Relaxed point defects in AsNO2F6 (C2/m)

Each is one defect in a periodic cell, named by the atoms that it adds and removes. Nearby atoms may have rearranged, and its site needn't be the most stable one. Unless it was free, the lattice is the bulk crystal's, which may come from another functional.

Cr in place of one As atom (As7CrF48N8O16, charge +1), relaxed in HSE06:
80
Lattice="5.6458 -7.0617 5.2321 5.6458 7.0617 5.2321 -1.5793 0 10.5568" pbc="T T T"
O 1.896 -0.001 2.993
F 2.686 -2.399 4.003
F 2.683 2.401 4.001
F 3.926 0.002 4.985
As 2.512 -3.582 5.259
As -0.789 0.001 5.273
As 2.512 3.583 5.259
F 4.236 -3.613 5.496
F 0.933 0 5.475
F 4.237 3.611 5.495
F 5.544 -5.858 6.44
F 5.541 5.858 6.44
F 2.366 -2.336 6.459
F 5.474 -1.219 6.453
F 5.477 1.219 6.454
F 2.365 2.336 6.457
O 3.174 0.002 7.516
O 6.294 -3.476 7.604
O 6.294 3.478 7.603
N 2.099 0 7.832
N 8.324 -0.001 7.793
N 5.221 -3.47 7.937
N 5.221 3.471 7.937
O 1.021 -0.001 8.147
O 7.259 -0.002 8.146
O 4.147 -3.477 8.264
O 4.148 3.476 8.264
F 5.003 -5.842 9.268
F 1.712 -2.279 9.279
F 8.324 -2.216 9.297
F 5.025 -1.217 9.28
F 5.03 1.218 9.282
F 8.321 2.217 9.297
F 1.711 2.28 9.276
F 5.001 5.843 9.268
F 6.439 -3.48 10.265
F 3.136 0.003 10.262
F 9.592 0.002 10.309
F 6.438 3.484 10.266
As 4.857 0.001 10.507
Cr -1.578 0 10.553
F 0.122 -0.002 10.704
F 3.272 -3.48 10.755
F 6.577 -0.003 10.754
F 3.272 3.478 10.755
F 4.713 -5.841 11.742
F 8 -2.282 11.744
F 1.388 -2.217 11.726
F 4.685 -1.218 11.734
F 4.689 1.218 11.735
F 1.388 2.215 11.723
F 7.997 2.283 11.744
F 4.711 5.844 11.743
O 5.563 -3.476 12.757
O 5.563 3.481 12.756
O 2.458 0.001 12.871
O 8.693 0.002 12.864
N 4.489 -3.47 13.084
N 4.49 3.471 13.084
N 1.393 0 13.222
N 7.616 0 13.181
O 3.416 -3.477 13.418
O 3.417 3.474 13.417
O 6.541 -0.001 13.501
F 4.174 -5.859 14.573
F 7.347 -2.337 14.563
F 4.238 -1.218 14.561
F 4.241 1.22 14.563
F 7.345 2.339 14.562
F 4.171 5.858 14.573
F 5.474 -3.612 15.526
F 8.781 0.001 15.536
F 5.474 3.613 15.527
As 7.199 -3.584 15.761
As 4.068 0 15.786
As 7.199 3.584 15.762
F 5.789 -0.002 16.031
F 7.028 -2.403 17.019
F 7.027 2.4 17.018
O 7.82 0.001 18.02

Cr in place of one As atom (As7CrF48N8O16, atomic moments summing to 0.9 μB), loosely relaxed in HSE06:
80
Lattice="5.6458 -7.0617 5.2321 5.6458 7.0617 5.2321 -1.5793 0 10.5568" pbc="T T T"
O 1.754 -0.002 2.932
F 2.601 -2.319 4.023
F 2.6 2.32 4.022
F 3.927 0.003 5.002
As 2.444 -3.533 5.258
As 2.444 3.534 5.257
F 4.166 -3.541 5.472
F 0.931 -0.002 5.494
F 4.167 3.537 5.474
F 5.498 -5.824 6.453
F 2.302 -2.306 6.48
F 5.486 -1.218 6.457
F 5.49 1.218 6.458
F 2.3 2.306 6.478
F 5.494 5.824 6.453
O 6.327 -3.516 7.555
O 3.097 0.002 7.57
O 6.326 3.52 7.555
N 5.252 -3.523 7.879
N 2.023 0 7.897
N 8.469 0 7.86
N 5.251 3.523 7.88
O 4.177 -3.528 8.205
O 0.95 -0.001 8.225
O 7.395 -0.002 8.186
O 4.177 3.525 8.206
F 5.012 -5.843 9.276
F 1.777 -2.314 9.3
F 8.239 -2.306 9.264
F 5.009 -1.218 9.277
F 5.013 1.219 9.279
F 1.776 2.317 9.299
F 8.234 2.308 9.261
F 5.008 5.843 9.276
F 9.546 0.002 10.229
F 6.369 -3.535 10.272
F 3.138 0.004 10.283
F 6.368 3.539 10.272
As 4.855 -7.061 10.505
As 4.86 0 10.508
Cr -1.58 0 10.553
F 3.342 -3.537 10.749
F 6.579 -0.003 10.73
F 3.344 3.534 10.75
F 0.168 -0.002 10.784
F 4.707 -5.842 11.735
F 7.937 -2.318 11.726
F 4.698 -1.219 11.735
F 4.703 1.219 11.736
F 7.933 2.315 11.723
F 4.703 5.845 11.735
F 1.476 -2.308 11.759
F 1.474 2.306 11.757
O 5.533 -3.526 12.816
O 2.321 0.001 12.83
O 8.765 0.002 12.785
O 5.532 3.531 12.815
N 4.458 -3.523 13.142
N 7.692 0 13.116
N 4.458 3.523 13.142
N 1.247 0 13.154
O 6.619 -0.002 13.445
O 3.384 -3.52 13.466
O 3.384 3.516 13.467
F 7.413 -2.306 14.542
F 7.409 2.307 14.539
F 4.221 -5.824 14.56
F 4.223 -1.218 14.556
F 4.227 1.219 14.558
F 4.217 5.824 14.561
F 5.545 -3.539 15.549
F 8.781 0.003 15.517
F 5.544 3.543 15.549
As 7.268 -3.53 15.765
As 4.069 0 15.785
As 7.267 3.531 15.762
F 5.789 -0.002 16.014
F 7.113 -2.32 17.002
F 7.109 2.32 16.999
O 7.961 0.002 18.082

Cr in place of one As atom (As7CrF48N8O16, charge -1, atomic moments summing to 1.9 μB), relaxed in HSE06:
80
Lattice="5.6458 -7.0617 5.2321 5.6458 7.0617 5.2321 -1.5793 0 10.5568" pbc="T T T"
N 2.594 -0.001 2.436
O 1.572 -0.004 2.908
F 2.495 -2.209 4.065
F 2.488 2.212 4.061
F 3.928 0.006 5.03
As 5.646 -0.002 5.234
As 2.373 -3.471 5.251
F 4.091 -3.433 5.47
F 0.926 -0.006 5.52
F 4.09 3.423 5.47
F 5.381 -5.799 6.476
F 2.19 -2.297 6.522
F 5.501 -1.22 6.468
F 5.512 1.218 6.468
F 2.182 2.296 6.517
F 5.375 5.798 6.474
O 6.352 -3.573 7.49
O 6.354 3.58 7.492
O 3.048 0.005 7.591
N 5.278 -3.583 7.811
N 5.279 3.585 7.812
N 1.984 0.001 7.955
O 4.206 -3.575 8.146
O 4.206 3.572 8.144
O 0.922 -0.003 8.319
O 7.601 -0.001 8.293
F 8.2 -2.424 9.213
F 8.19 2.426 9.213
F 5.024 -5.84 9.282
F 1.831 -2.333 9.344
F 5.015 -1.217 9.285
F 5.023 1.22 9.29
F 1.824 2.336 9.34
F 5.013 5.844 9.279
F 9.472 0.003 10.054
F 6.296 -3.549 10.259
F 3.14 0.006 10.277
F 6.296 3.561 10.262
As 1.696 -3.587 10.536
As 8.018 -3.59 10.481
As 4.856 -0.001 10.516
As 1.695 3.588 10.535
F 3.418 -3.558 10.756
F 6.573 -0.005 10.752
F 3.417 3.548 10.757
F 0.237 -0.003 10.955
F 4.697 -5.842 11.726
F 7.89 -2.338 11.676
F 4.69 -1.221 11.741
F 4.698 1.219 11.745
F 7.882 2.337 11.676
F 4.686 5.842 11.722
F 1.522 -2.423 11.807
F 1.515 2.422 11.804
O 2.111 0.002 12.728
O 8.79 0.004 12.691
O 5.506 -3.576 12.872
O 5.507 3.584 12.874
N 7.731 0.001 13.063
N 4.434 -3.586 13.206
N 4.435 3.586 13.207
O 6.67 -0.003 13.434
O 3.359 -3.577 13.527
O 3.36 3.57 13.526
F 4.335 -5.798 14.534
F 7.531 -2.298 14.5
F 7.523 2.302 14.496
F 4.329 5.798 14.532
F 4.202 -1.222 14.557
F 4.214 1.217 14.557
F 5.623 -3.425 15.547
F 8.784 0.008 15.485
F 5.623 3.437 15.547
As 10.501 0.001 15.734
Cr 4.066 -7.061 15.783
F 5.786 -0.01 15.995
F 7.226 -2.214 16.956
F 7.218 2.211 16.952
O 8.137 0.003 18.105
N 7.118 0.001 18.585

Cr in place of one As atom (As7CrF48N8O16, charge -2, atomic moments summing to 2.7 μB), loosely relaxed in HSE06:
80
Lattice="5.6458 -7.0617 5.2321 5.6458 7.0617 5.2321 -1.5793 0 10.5568" pbc="T T T"
N 2.652 -0.073 2.477
O 1.636 -0.043 2.962
F 2.582 -2.244 4.033
F 2.491 2.205 4.025
F 3.917 0.012 5.07
As 2.467 -3.499 5.226
As 5.637 -0.007 5.297
Cr 5.601 6.989 5.318
F 4.177 -3.494 5.444
F 4.089 3.421 5.419
F 0.912 -0.064 5.552
F 2.314 -2.304 6.485
F 5.479 1.239 6.506
F 2.189 2.306 6.465
F 5.345 -5.89 6.593
F 5.465 -1.196 6.558
F 5.399 5.703 6.589
O 6.36 -3.632 7.449
O 6.399 3.515 7.512
O 2.916 0.049 7.602
N 5.289 -3.623 7.78
N 5.313 3.584 7.785
N 1.859 0.074 7.984
O 4.222 -3.588 8.127
O 4.232 3.609 8.086
O 7.591 -0.007 8.295
O 0.804 0.096 8.367
F 8.209 -2.433 9.148
F 1.706 -2.343 9.222
F 8.218 2.381 9.2
F 5.056 -5.862 9.285
F 4.97 -1.146 9.257
F 5.025 1.293 9.267
F 4.968 5.827 9.326
F 1.892 2.371 9.35
F 6.299 -3.537 10.185
F 9.431 -0.109 10.177
F 3.113 0.121 10.24
F 6.38 3.585 10.257
As 8.01 -3.578 10.436
As 4.832 0.069 10.491
F 3.344 -3.564 10.559
As 1.78 3.6 10.567
F 6.55 0.042 10.731
F 3.512 3.551 10.752
F 0.214 -0.028 11.008
F 7.909 -2.314 11.61
F 4.719 -5.83 11.728
F 1.439 -2.416 11.67
F 4.614 -1.121 11.706
F 4.702 1.305 11.717
F 7.944 2.323 11.661
F 1.65 2.393 11.816
F 4.63 5.87 11.765
O 2.157 -0.11 12.734
O 8.695 -0.021 12.727
O 5.524 3.632 12.804
O 5.562 -3.283 12.865
N 7.632 -0.079 13.084
N 4.466 3.581 13.178
N 4.534 -3.734 13.276
O 3.409 -3.344 13.292
O 6.567 -0.134 13.439
O 3.406 3.508 13.535
F 7.397 2.272 14.387
F 7.619 -2.256 14.568
F 4.22 1.198 14.605
F 4.284 5.718 14.62
F 4.236 -5.901 14.654
F 4.222 -1.226 14.659
F 8.765 0.064 15.504
F 5.546 3.401 15.482
F 5.717 -3.411 15.663
As 7.278 3.46 15.666
As 10.482 0.012 15.755
F 5.775 -0.002 16.099
F 7.173 2.207 16.855
F 7.362 -2.222 17.025
O 8.148 0.11 18.178
N 7.102 0.051 18.582

Cr in place of one As atom (As7CrF48N8O16, charge -3, atomic moments summing to 3.4 μB), loosely relaxed in HSE06:
80
Lattice="5.6458 -7.0617 5.2321 5.6458 7.0617 5.2321 -1.5793 0 10.5568" pbc="T T T"
N 2.572 -0.146 2.418
O 1.578 -0.282 2.929
F 2.168 2.198 3.94
F 2.738 -2.214 4.163
F 3.917 0.224 4.964
Cr 5.625 -7.034 5.303
As 2.543 -3.486 5.312
F 3.954 3.181 5.264
F 4.261 -3.578 5.509
F 0.947 -0.245 5.582
F 5.346 -1.185 6.396
F 5.619 1.223 6.418
F 1.966 2.263 6.395
F 5.31 5.828 6.5
F 5.407 -5.803 6.614
F 2.511 -2.317 6.618
O 6.301 -3.444 7.442
O 3.031 0.199 7.506
N 5.203 3.577 7.518
N 5.256 -3.609 7.813
O 6.37 3.577 7.764
N 1.997 0.141 7.944
O 4.215 3.357 8.147
O 4.214 -3.75 8.204
O 7.645 0.037 8.288
O 0.964 0.077 8.378
F 8.167 -2.448 9.135
F 1.768 -2.395 9.239
F 4.846 -1.214 9.156
F 5.166 -5.917 9.348
F 5.214 1.187 9.297
F 8.251 2.401 9.286
F 1.764 2.418 9.425
F 4.894 5.792 9.358
F 9.455 0.062 10.133
F 3.12 0.225 10.148
F 6.192 -3.379 10.206
As 7.902 -3.621 10.396
As 4.816 -0.032 10.443
F 6.471 3.68 10.439
F 3.268 -3.774 10.59
As 1.777 3.659 10.624
As 4.875 7.011 10.57
F 6.51 -0.286 10.74
F 3.487 3.438 10.86
F 0.238 -0.018 11.011
F 7.987 -2.376 11.589
F 4.405 -1.252 11.579
F 1.517 -2.414 11.682
F 4.784 1.148 11.726
F 8.002 2.304 11.733
F 4.869 -5.894 11.788
F 4.589 5.822 11.807
F 1.509 2.493 11.889
O 2.085 -0.027 12.714
O 8.755 -0.058 12.795
O 5.509 3.537 12.799
O 5.613 -3.079 12.989
N 4.611 -3.71 13.132
N 7.675 -0.172 13.083
N 4.459 3.585 13.193
O 3.47 -3.436 13.325
O 6.592 -0.279 13.367
O 3.406 3.621 13.578
F 7.221 2.227 14.421
F 4.07 -1.164 14.493
F 4.332 1.247 14.514
F 7.748 -2.22 14.637
F 4.288 5.871 14.556
F 4.372 -5.752 14.694
F 5.483 3.565 15.482
F 8.807 0.153 15.571
F 5.726 -3.178 15.696
As 4.052 0.025 15.733
As 7.2 3.435 15.696
F 5.766 -0.163 15.946
F 6.964 2.198 16.874
F 7.456 -2.144 17.072
O 8.19 0.342 18.194
N 7.161 0.186 18.621
